Relaxed point defects in BeZnSi2P4 (I-4)

Each is one defect in a periodic cell, named by the atoms that it adds and removes. Nearby atoms may have rearranged, and its site needn't be the most stable one. Unless it was free, the lattice is the bulk crystal's, which may come from another functional.

S in place of one P atom (Be6P23SSi12Zn6, charge -1), relaxed in r2SCAN:
48
Lattice="2.6211 -7.8634 -5.1778 2.6211 7.8634 -5.1778 7.8634 -2.6211 5.1778" pbc="T T T"
Zn 5.227 2.604 -7.786
Zn 5.261 -2.645 -7.726
P 6.668 -3.967 -6.397
P 3.851 -1.308 -6.397
P 9.111 -1.293 -6.422
P 6.615 1.289 -6.434
P 3.857 3.934 -6.429
Si 5.252 -5.234 -5.193
Be 2.624 -2.616 -5.161
Be 7.854 -2.6 -5.181
Si 5.223 -0.007 -5.183
Be 7.856 2.617 -5.172
Si 5.238 5.216 -5.174
P 6.538 -6.621 -3.958
P 6.526 -1.392 -3.96
P 11.769 -1.376 -3.98
P 3.918 1.37 -3.964
P 3.948 -3.88 -3.945
P 9.102 -3.832 -3.945
P 9.172 1.384 -3.928
P 6.524 3.831 -3.921
P 3.955 6.592 -3.944
Si 5.249 -7.877 -2.601
Zn 7.859 -5.245 -2.597
Si 10.497 -2.676 -2.648
Si 5.245 -2.639 -2.593
Zn 2.615 -0.009 -2.603
Zn 7.852 -0.038 -2.596
Si 5.217 2.558 -2.583
P 3.987 -1.35 -1.254
S 6.41 1.309 -1.3
P 9.305 3.992 -1.297
P 9.243 -6.554 -1.244
P 6.485 -3.925 -1.231
P 9.256 -1.325 -1.248
P 1.267 1.341 -1.25
Be 5.237 0.009 -0.066
Si 7.858 -7.843 0.002
Si 7.867 -2.602 -0.008
Be 0.035 0.022 -0.02
Be 10.472 -0.005 -0.009
Si 8.538 3.293 0.698
P 9.153 -4.001 1.227
P 6.552 -1.223 1.218
P 9.207 1.206 1.257
Si 7.857 -5.224 2.595
Zn 5.238 -2.617 2.566
Si 7.874 0.016 2.579

S in place of one P atom (Be12P47SSi24Zn12, charge +1), relaxed in r2SCAN:
96
Lattice="-7.8634 -7.8634 -5.1778 7.8634 -7.8634 -5.1778 5.2423 -5.2423 10.3556" pbc="T T T"
Zn 0.003 -13.106 -7.772
P 1.377 -14.433 -6.424
P -1.373 -11.788 -6.416
P 3.864 -11.783 -6.418
Be -2.625 -13.097 -5.171
Be 2.623 -13.111 -5.187
Si -0.007 -10.482 -5.181
Si 5.243 -10.49 -5.181
Be -2.618 -7.862 -5.176
Be 2.615 -7.865 -5.178
P -1.298 -14.367 -3.929
P 3.949 -14.339 -3.937
P 1.312 -11.863 -3.934
P 6.547 -11.858 -3.937
P -6.539 -9.105 -3.935
P -1.294 -9.105 -3.934
P 3.947 -9.105 -3.942
P -3.94 -6.617 -3.937
P 1.3 -6.614 -3.934
P 6.542 -6.622 -3.934
Zn 2.679 -15.791 -2.647
Si -0.043 -13.067 -2.625
Si 5.262 -13.111 -2.591
Zn -2.618 -10.478 -2.594
Zn 2.621 -10.46 -2.589
Zn 7.87 -10.481 -2.589
Si -5.236 -7.866 -2.595
Si 0.001 -7.859 -2.588
Si 5.24 -7.862 -2.59
Zn -2.62 -5.238 -2.588
Zn 2.622 -5.234 -2.589
P 3.995 -11.81 -1.257
P 4.001 -17.058 -1.228
P 6.493 -14.408 -1.24
S 1.253 -14.338 -1.245
P -1.24 -11.813 -1.227
P -3.997 -9.165 -1.238
P 1.247 -9.152 -1.239
P 6.481 -9.166 -1.244
P -1.245 -6.562 -1.241
P 4.003 -6.558 -1.241
P 1.247 -3.921 -1.239
Be 5.257 -15.733 -0.004
Si 2.675 -13.068 0.047
Si 7.869 -13.112 -0.001
Be 0.009 -10.474 -0.003
Be 5.24 -10.483 0.005
Si -2.617 -7.87 -0.01
Si 2.622 -7.854 -0.003
Si 7.864 -7.869 -0.018
Be 0.003 -5.244 0.001
Si 2.617 -2.621 0.002
Be 0 -0.004 -0.001
P 1.33 -16.963 1.232
P 6.571 -16.976 1.24
P 3.919 -14.5 1.237
P 9.163 -14.488 1.241
P -3.921 -11.73 1.244
P 1.317 -11.735 1.245
P 6.567 -11.733 1.236
P -1.318 -9.238 1.24
P 3.915 -9.24 1.237
P 9.143 -9.243 1.244
P 1.327 -6.482 1.243
P 3.918 -3.992 1.247
Si 2.614 -15.731 2.603
Si 7.863 -15.73 2.587
Zn -0.007 -13.109 2.605
Zn 5.244 -13.097 2.589
Zn 10.486 -13.113 2.587
Si -2.614 -10.488 2.58
Si 2.629 -10.482 2.595
Si 7.858 -10.499 2.594
Zn 0.008 -7.86 2.585
Zn 5.225 -7.87 2.595
Si 2.62 -5.236 2.591
P 1.375 -14.429 3.942
P 6.613 -14.433 3.933
P -1.382 -11.781 3.941
P 3.871 -11.781 3.938
P 9.108 -11.79 3.937
P 1.376 -9.188 3.934
P 6.619 -9.185 3.928
P 3.86 -6.541 3.937
P 1.374 -3.942 3.941
Si 0.004 -10.489 5.173
Si 5.243 -10.484 5.183
Si 10.483 -10.5 5.178
Be 2.624 -7.868 5.178
Be 7.845 -7.887 5.195
Si 5.229 -5.252 5.178
Be 2.622 -2.622 5.18
P 3.95 -9.107 6.421
P 6.546 -6.613 6.416
Si 5.246 -7.87 7.769
P 3.999 -6.569 9.113

S in place of one P atom (Be12P47SSi24Zn12, atomic moments summing to 0.3 μB), relaxed in r2SCAN:
96
Lattice="-7.8634 -7.8634 -5.1778 7.8634 -7.8634 -5.1778 5.2423 -5.2423 10.3556" pbc="T T T"
Zn 0.002 -13.103 -7.77
P 1.372 -14.428 -6.42
P -1.375 -11.785 -6.416
P 3.862 -11.781 -6.419
Be 2.618 -18.342 -5.174
Be 2.621 -13.104 -5.184
Si 0 -10.485 -5.176
Si 5.244 -10.489 -5.184
P -1.323 -14.365 -3.962
P 3.941 -14.339 -3.937
P 1.303 -11.866 -3.939
P 6.546 -11.857 -3.94
P -6.54 -9.103 -3.937
P -1.296 -9.105 -3.937
P 3.944 -9.109 -3.942
P -3.939 -6.616 -3.939
P 1.303 -6.614 -3.938
P 6.542 -6.618 -3.938
Si -0.073 -13.064 -2.671
Zn 2.668 -15.781 -2.636
Si 5.249 -13.1 -2.598
Zn -2.616 -10.481 -2.595
Zn 2.621 -10.476 -2.594
Zn 7.868 -10.481 -2.592
Si -5.241 -7.859 -2.592
Si -0.002 -7.856 -2.592
Si 5.235 -7.86 -2.596
Zn -2.618 -5.235 -2.591
Zn 2.624 -5.233 -2.597
P 3.988 -11.814 -1.25
P 6.473 -9.166 -1.251
P 3.989 -6.562 -1.25
P 4.001 -17.05 -1.231
P 6.489 -14.403 -1.245
S 1.251 -14.336 -1.237
P -1.245 -11.814 -1.24
P -4.002 -9.164 -1.24
P 1.241 -9.156 -1.244
P -1.249 -6.561 -1.24
P 1.248 -3.918 -1.242
Be 5.26 -15.729 -0.001
Si 7.867 -13.108 -0.002
Be 0.005 -10.485 -0.008
Be 5.234 -10.486 -0.002
Si -2.625 -7.87 -0.005
Si 2.616 -7.859 -0.005
Si 7.851 -7.872 -0.019
Be 0.002 -5.239 -0.002
Be 5.229 -5.234 -0.007
Si 2.619 -2.619 0.001
Si 2.692 -13.076 0.07
P 1.329 -16.96 1.227
P 6.572 -16.975 1.24
P 9.164 -14.486 1.233
P -3.923 -11.728 1.238
P 1.323 -11.738 1.237
P 6.566 -11.724 1.231
P -1.318 -9.243 1.231
P 3.916 -9.243 1.229
P 9.148 -9.232 1.237
P 1.321 -6.48 1.239
P 3.919 -3.992 1.242
P 3.946 -14.494 1.253
Si 2.624 -15.728 2.591
Si 7.864 -15.722 2.583
Zn -0.003 -13.106 2.594
Zn 5.259 -13.089 2.592
Zn 10.486 -13.11 2.584
Si -2.619 -10.482 2.577
Si 2.626 -10.481 2.582
Si 7.859 -10.485 2.583
Zn 0.003 -7.863 2.581
Zn 5.229 -7.87 2.579
Si 2.616 -5.233 2.585
P 1.378 -14.428 3.935
P 6.618 -14.426 3.931
P -1.382 -11.78 3.938
P 3.869 -11.777 3.935
P 9.104 -11.786 3.934
P 1.374 -9.186 3.93
P 6.617 -9.178 3.923
P 3.862 -6.539 3.931
P 1.373 -3.939 3.939
Be 2.625 -13.102 5.177
Be 7.861 -13.105 5.176
Si 0.004 -10.487 5.172
Si 5.246 -10.479 5.179
Si 10.483 -10.495 5.174
Be 2.623 -7.865 5.172
Be 7.857 -7.882 5.185
Si 5.238 -5.247 5.178
P 3.948 -9.102 6.415
P 6.553 -6.618 6.408
Si 5.252 -7.865 7.758
P 4.002 -6.565 9.107
Be 5.241 -5.242 10.354

S in place of one P atom (Be6P23SSi12Zn6, atomic moments summing to 0.4 μB), relaxed in HSE06:
48
Lattice="2.6211 -7.8634 -5.1778 2.6211 7.8634 -5.1778 7.8634 -2.6211 5.1778" pbc="T T T"
Zn 5.288 -2.618 -7.728
P 6.675 -3.975 -6.393
P 3.857 -1.287 -6.415
P 9.122 -1.291 -6.409
P 6.642 1.293 -6.42
P 3.848 3.94 -6.412
Be 2.671 -7.823 -5.159
Si 5.242 -5.227 -5.182
Be 7.904 -2.635 -5.18
Si 5.245 -0.003 -5.199
Si 5.227 5.21 -5.158
P 6.539 -6.617 -3.959
P 3.941 -3.855 -3.952
P 6.52 -1.42 -3.98
P 3.898 1.362 -4.006
P 9.233 -3.84 -3.933
P 11.782 -1.37 -3.942
P 9.185 1.404 -3.93
P 6.528 3.82 -3.916
P 3.964 6.626 -3.936
Zn 7.855 -0.049 -2.661
Si 5.267 -7.867 -2.588
Zn 2.63 -5.241 -2.588
Zn 7.884 -5.235 -2.61
Si 5.238 -2.632 -2.592
Si 10.488 -2.592 -2.575
Zn 2.615 -0.016 -2.602
Si 5.17 2.559 -2.63
S 6.31 1.234 -1.368
P 9.245 -6.56 -1.233
P 6.483 -3.918 -1.243
P 3.973 -1.365 -1.238
P 9.215 -1.297 -1.23
P 1.259 1.347 -1.247
P 9.319 3.984 -1.213
Si 7.865 -7.849 0.012
Be 5.245 -5.239 0.002
Be 10.481 -5.23 -0.001
Si 7.845 -2.608 -0.003
Be 5.182 -0.024 -0.046
Be 10.453 0.013 -0.013
Si 8.024 2.731 0.105
P 9.14 -4.002 1.218
P 6.556 -1.205 1.208
P 9.211 1.246 1.285
Si 7.868 -5.22 2.605
Zn 5.264 -2.626 2.586
Si 7.867 0.015 2.589

S in place of one P atom (Be6P23SSi12Zn6, charge -1), relaxed in HSE06:
48
Lattice="2.6211 -7.8634 -5.1778 2.6211 7.8634 -5.1778 7.8634 -2.6211 5.1778" pbc="T T T"
Zn 5.228 2.6 -7.79
Zn 5.271 -2.654 -7.723
P 6.687 -3.985 -6.391
P 3.849 -1.3 -6.395
P 9.111 -1.285 -6.421
P 6.618 1.277 -6.429
P 3.852 3.941 -6.421
Si 5.252 -5.229 -5.185
Be 2.624 -2.612 -5.168
Be 7.855 -2.597 -5.19
Si 5.223 -0.007 -5.172
Be 7.849 2.617 -5.177
Si 5.235 5.207 -5.155
P 6.539 -6.631 -3.967
P 9.104 -3.823 -3.962
P 6.528 -1.402 -3.965
P 11.758 -1.393 -3.981
P 3.902 1.377 -3.98
P 3.946 -3.865 -3.95
P 9.17 1.401 -3.935
P 6.524 3.812 -3.913
P 3.948 6.602 -3.949
Si 5.247 -7.878 -2.608
Zn 7.864 -5.247 -2.598
Si 10.486 -2.681 -2.645
Si 5.245 -2.635 -2.594
Zn 2.62 -0.018 -2.6
Zn 7.853 -0.029 -2.596
Si 5.213 2.533 -2.587
S 6.411 1.321 -1.283
P 9.322 3.99 -1.29
P 9.247 -6.561 -1.234
P 6.476 -3.919 -1.225
P 3.987 -1.367 -1.235
P 9.249 -1.33 -1.242
P 1.267 1.35 -1.244
Be 5.233 0.011 -0.076
Si 7.854 -7.841 0.012
Si 7.859 -2.599 0
Be 0.035 0.03 -0.022
Be 10.462 -0.002 -0.02
Si 8.543 3.294 0.702
P 9.151 -4.006 1.215
P 6.558 -1.194 1.209
P 9.206 1.204 1.246
Si 7.865 -5.226 2.588
Zn 5.254 -2.615 2.561
Si 7.88 0.023 2.582
